Relaxed surfaces of SrCu9Al4 (I4/mcm)

Miller indices refer to the conventional cell with roughly a = 8.3 Å, c = 11.7 Å. A slab's termination, or an adsorbate's site, needn't be the most stable one. Unless it was free, the lattice is the bulk crystal's, which may come from another functional.

A (111) slab (32 Al, 72 Cu and 8 Sr atoms), relaxed in r2SCAN with the first 44 atoms held:
112
Lattice="11.7358 0 0 5.8679 13.1095 0 0 0 25.6631" pbc="T T F"
Cu 14.67 11.942 10.844
Cu 2.934 5.272 11.075
Al 6.675 2.553 11.21
Al 10.928 2.553 11.21
Cu 4.308 7.476 11.344
Cu 13.296 7.476 11.344
Cu 1.596 3.172 11.52
Cu 4.272 3.172 11.52
Cu 0.85 0.687 11.812
Cu 5.018 0.687 11.812
Al 8.802 8.746 11.932
Sr 5.868 10.477 11.895
Sr 11.736 10.477 11.895
Al 8.802 12.208 11.859
Cu 6.718 7.158 11.979
Cu 10.886 7.158 11.979
Cu 7.464 4.673 12.271
Cu 10.139 4.673 12.271
Cu 7.428 0.369 12.447
Cu 10.176 0.369 12.447
Al 5.06 5.292 12.581
Al 12.543 5.292 12.581
Cu 8.802 2.573 12.716
Cu 14.67 9.012 12.947
Al 2.934 1.601 13.112
Cu 2.934 6.543 13.207
Cu 8.802 6.543 13.207
Al 14.67 11.485 13.303
Cu 2.934 4.074 13.467
Cu 8.802 10.513 13.699
Al 5.06 7.794 13.834
Al 12.543 7.794 13.834
Cu 7.428 12.718 13.967
Cu 10.176 12.718 13.967
Cu 7.464 8.413 14.143
Cu 10.139 8.413 14.143
Cu 6.718 5.928 14.436
Cu 10.886 5.928 14.436
Sr 5.868 2.609 14.519
Sr 11.736 2.609 14.519
Al 8.802 4.34 14.483
Al 8.802 0.878 14.556
Cu 12.586 12.4 14.603
Cu 16.754 12.4 14.603
Cu 8.802 11.595 7.879
Cu 8.802 9.152 7.978
Al 8.802 4.285 8.051
Cu 14.67 9.101 8.053
Al 2.934 1.011 8.2
Cu 8.802 6.697 8.314
Al 6.675 10.358 8.616
Al 10.929 10.358 8.616
Cu 14.67 13.104 8.573
Cu 7.484 2.287 8.808
Cu 10.119 2.287 8.808
Cu 13.337 10.979 8.959
Cu 16.003 10.979 8.959
Sr 5.836 5.324 9.189
Sr 11.767 5.324 9.189
Al 2.934 3.464 9.336
Al 14.67 7.004 9.296
Cu 5.029 8.601 9.274
Cu 12.575 8.601 9.274
Cu 5.011 1.952 9.381
Cu 12.592 1.952 9.381
Cu 7.427 12.528 9.66
Cu 10.176 12.528 9.66
Al 6.638 0.067 9.842
Al 10.965 0.067 9.842
Cu 7.435 8.231 9.81
Cu 10.169 8.231 9.81
Cu 8.802 10.435 10.132
Cu 8.802 3.754 10.411
Al 14.67 9.47 10.53
Cu 2.934 1.273 10.645
Cu 8.802 1.269 10.626
Al 8.802 6.219 10.697
Cu 13.331 9.924 14.863
Cu 16.009 9.924 14.863
Cu 4.317 5.634 15.041
Cu 13.286 5.634 15.041
Al 6.685 10.518 15.163
Al 10.919 10.518 15.163
Cu 14.67 7.814 15.377
Cu 2.934 1.167 15.551
Al 8.802 6.831 15.749
Cu 8.802 11.831 15.76
Al 2.934 3.653 15.906
Cu 14.67 11.829 15.902
Cu 8.802 9.306 16.112
Cu 8.802 2.681 16.464
Cu 7.461 4.797 16.549
Cu 10.143 4.797 16.549
Al 6.599 13.091 16.602
Al 11.005 13.091 16.602
Cu 7.504 0.601 16.734
Cu 10.099 0.601 16.734
Cu 5.04 11.145 16.935
Cu 12.564 11.145 16.935
Al 14.67 9.659 17.023
Cu 5.019 4.512 17.085
Cu 12.584 4.512 17.085
Al 2.934 6.023 17.145
Sr 5.892 7.799 17.165
Sr 11.712 7.799 17.165
Cu 1.639 2.155 17.422
Cu 4.229 2.155 17.422
Cu 7.476 10.913 17.526
Cu 10.128 10.913 17.526
Al 6.614 2.703 17.637
Al 10.99 2.703 17.637
Cu 2.934 0.013 17.812

A (103) slab (24 Al, 54 Cu and 6 Sr atoms), relaxed in r2SCAN with the first 33 atoms held:
84
Lattice="8.2985 0 0 4.1492 13.7587 0 0 0 26.4535" pbc="T T F"
Cu 5.095 5.745 11.235
Cu 5.854 10.791 11.171
Cu 0.946 1.276 11.484
Al 6.795 13.202 11.582
Cu 3.647 9.703 11.683
Sr 4.149 2.489 11.841
Cu 7.796 9.033 11.998
Al 2.646 5.535 12.099
Cu 9.244 3.702 12.197
Cu 9.244 12.992 12.446
Cu 10.003 7.946 12.51
Al 6.795 4.502 12.586
Cu 4.149 7.491 12.724
Cu 6.594 7.037 12.938
Al 9.802 10.481 12.863
Cu 7.353 1.991 13.003
Al 5.653 9.448 13.35
Cu 7.353 11.28 13.252
Cu 8.801 5.949 13.451
Sr 4.149 12.494 13.608
Cu 4.652 5.279 13.766
Al 1.504 1.781 13.867
Cu 7.353 13.707 13.965
Cu 3.203 9.238 14.214
Cu 2.445 4.192 14.278
Al 5.653 0.748 14.353
Cu 8.298 3.737 14.492
Al 2.646 6.727 14.631
Cu 5.854 3.283 14.706
Cu 9.244 11.996 14.771
Cu 5.095 7.527 15.02
Al 6.795 5.694 15.117
Cu 3.647 2.195 15.218
Cu 4.992 13.128 7.935
Sr 4.141 10.011 8.392
Al 10.88 13.102 8.593
Cu 9.28 11.213 8.776
Cu 3.693 2.691 8.864
Cu 5.054 6.63 9.045
Al 6.876 11.999 8.991
Cu 8.261 1.306 9.073
Cu 5.868 1.721 9.139
Al 5.638 4.189 9.335
Cu 2.352 0.754 9.44
Cu 7.377 9.571 9.495
Cu 3.224 4.974 9.717
Al 1.483 3.176 9.804
Cu 8.746 13.529 9.883
Sr 8.322 6.303 10.029
Al 9.793 9.299 10.328
Cu 4.643 12.795 10.319
Cu 3.175 7.449 10.407
Cu 7.405 3.038 10.619
Al 5.658 8.284 10.804
Cu 10.763 11.71 10.788
Cu 8.294 11.288 10.987
Al 6.814 0.479 11.118
Sr 8.271 8.771 15.256
Cu 7.799 1.537 15.537
Al 6.772 11.791 15.579
Cu 5.073 9.961 15.712
Cu 1.657 0.411 16.036
Cu 9.251 5.383 16.051
Al 10.962 10.745 16.058
Cu 8.316 13.697 16.203
Al 1.475 2.926 16.424
Cu 10.793 13.292 16.422
Cu 3.3 8.234 16.585
Cu 7.33 3.835 16.757
Al 5.716 1.908 16.922
Cu 4.657 12.184 17.018
Sr 4.167 4.919 17.164
Cu 8.721 11.425 17.322
Cu 7.375 6.323 17.407
Al 5.633 8.075 17.42
Cu 3.262 1.642 17.645
Al 9.756 7.097 17.658
Cu 6.486 10.497 17.715
Cu 10.062 9.522 18.052
Cu 4.148 10.019 18.111
Al 6.782 12.964 18.1
Cu 7.875 8.604 18.268
Cu 9.189 13.699 18.425
Al 10.909 11.915 18.503

A (213) slab (32 Al, 72 Cu and 8 Sr atoms), relaxed in r2SCAN with the first 42 atoms held:
112
Lattice="8.2939 0 0 4.1515 18.0856 0 0 0 26.0582" pbc="T T F"
Sr 2.08 7.138 11.064
Cu 8.652 4.16 11.216
Al 7.216 1.985 11.26
Cu 11.857 17.619 11.335
Cu 5.696 16.261 11.406
Cu 4.749 11.635 11.525
Cu 5.255 0.376 11.659
Cu 6.227 4.282 11.736
Cu 7.199 8.188 11.814
Cu 3.563 15.015 11.948
Cu 4.749 9.031 12.138
Cu 2.617 10.389 12.067
Al 5.238 6.579 12.212
Cu 3.803 4.405 12.257
Sr 2.08 1.426 12.409
Cu 9.407 14.405 12.615
Al 7.885 16.539 12.583
Cu 8.904 11.944 12.679
Al 6.743 10.565 12.817
Cu 7.702 5.957 12.855
Al 3.074 12.787 12.976
Cu 10.379 16.656 13.082
Al 5.238 2.439 13.188
Al 1.569 4.661 13.347
Cu 8.904 9.27 13.309
Cu 7.199 0.822 13.549
Cu 7.702 3.283 13.485
Al 4.578 16.774 13.581
Sr 6.232 13.8 13.755
Cu 4.509 10.822 13.907
Cu 3.563 6.196 14.026
Al 3.074 8.648 13.951
Cu 5.696 4.838 14.097
Cu 4.749 0.212 14.215
Cu 9.407 7.039 14.35
Cu 10.379 10.945 14.427
Cu 11.351 14.85 14.505
Cu 3.563 3.592 14.639
Cu 8.901 15.693 14.829
Cu 6.768 17.051 14.758
Cu 7.954 11.067 14.948
Al 9.39 13.241 14.903
Cu 2.175 3.257 7.778
Al 9.319 7.107 8.034
Al 5.627 9.415 8.102
Cu 4.78 14.029 8.167
Al 4.537 3.521 8.312
Cu 2.941 5.56 8.296
Cu 3.445 7.971 8.333
Sr 6.136 0.457 8.448
Al 7.173 13.396 8.561
Cu 7.671 10.926 8.687
Cu 8.628 15.464 8.719
Cu 8.904 4.816 8.838
Cu 9.806 9.476 8.782
Cu 6.248 15.77 8.909
Cu 5.261 11.777 8.993
Cu 7.658 8.408 9.206
Cu 3.023 1.513 9.266
Cu 6.76 3.666 9.384
Cu 0.618 2.324 9.456
Cu 3.835 15.865 9.548
Al 5.282 17.975 9.511
Sr 10.34 12.861 9.627
Al 3.684 9.933 9.893
Cu 4.739 5.321 10.003
Cu 5.261 7.734 9.954
Al 7.204 6.119 10.143
Al 2.582 3.885 10.185
Cu 7.686 17.365 10.166
Cu 6.216 9.989 10.448
Al 5.225 13.878 10.553
Cu 4.755 2.586 10.654
Al 9.892 16.087 10.681
Al 8.716 10.142 10.891
Cu 7.194 12.26 10.888
Cu 7.637 14.7 10.85
Sr 6.249 8.082 14.985
Cu 0.677 0.525 15.312
Cu 1.118 2.965 15.274
Al 7.891 5.08 15.272
Cu 3.558 12.648 15.496
Al 10.865 17.225 15.483
Al 3.09 1.346 15.612
Cu 2.097 5.235 15.711
Al 9.399 9.106 16.02
Al 5.738 11.35 16.002
Cu 4.779 15.938 16.002
Cu 3.564 9.899 16.145
Cu 3.058 7.489 16.204
Al 4.637 5.292 16.264
Sr 6.268 2.365 16.539
Cu 8.626 17.44 16.616
Cu 7.672 12.891 16.675
Al 7.181 15.323 16.655
Cu 9.834 11.557 16.77
Cu 8.955 6.819 16.949
Cu 5.301 13.669 16.878
Cu 3.055 3.446 17.168
Cu 7.668 10.419 17.299
Cu 6.217 17.533 17.256
Cu 6.807 5.757 17.371
Cu 12.133 17.844 17.442
Cu 8.939 4.299 17.474
Al 1.142 1.829 17.6
Sr 10.478 14.764 17.711
Cu 4.877 7.244 17.809
Cu 5.354 9.659 17.789
Al 3.818 11.711 17.806
Cu 3.532 1.193 17.995
Al 2.692 5.804 18.048
Al 7.284 8.134 18.084
